Relaxed crystal structures

CaZnGeO4 (Pnma), relaxed in r2SCAN+U:
{"group": "Pnma", "cell": {"a": 11.242, "b": 6.409, "c": 5.016}, "sites": [["Ca", "4c", 0.2262, 0.25, 0.485], ["Zn", "4a", 0, 0, 0], ["Ge", "4c", 0.4194, 0.25, 0.9198], ["O", "4c", 0.058, 0.25, 0.7539], ["O", "4c", 0.4186, 0.25, 0.2665], ["O", "8d", 0.1486, 0.5327, 0.2654]]}

CaGeVO4 (Pnma), relaxed in r2SCAN+U:
{"group": "Pnma", "cell": {"a": 11.272, "b": 6.423, "c": 5.08}, "sites": [["Ca", "4c", 0.2261, 0.25, 0.4906], ["V", "4a", 0, 0, 0], ["Ge", "4c", 0.4171, 0.25, 0.9277], ["O", "4c", 0.0559, 0.25, 0.7407], ["O", "4c", 0.4169, 0.25, 0.2713], ["O", "8d", 0.15, 0.5335, 0.2726]]}

CaMgGeO4 (Pnma), relaxed in r2SCAN+U:
{"group": "Pnma", "cell": {"a": 11.241, "b": 6.378, "c": 4.993}, "sites": [["Ca", "4c", 0.2255, 0.25, 0.488], ["Mg", "4a", 0, 0, 0], ["Ge", "4c", 0.4199, 0.25, 0.9214], ["O", "4c", 0.0577, 0.25, 0.7559], ["O", "4c", 0.4209, 0.25, 0.2693], ["O", "8d", 0.1475, 0.5319, 0.2645]]}
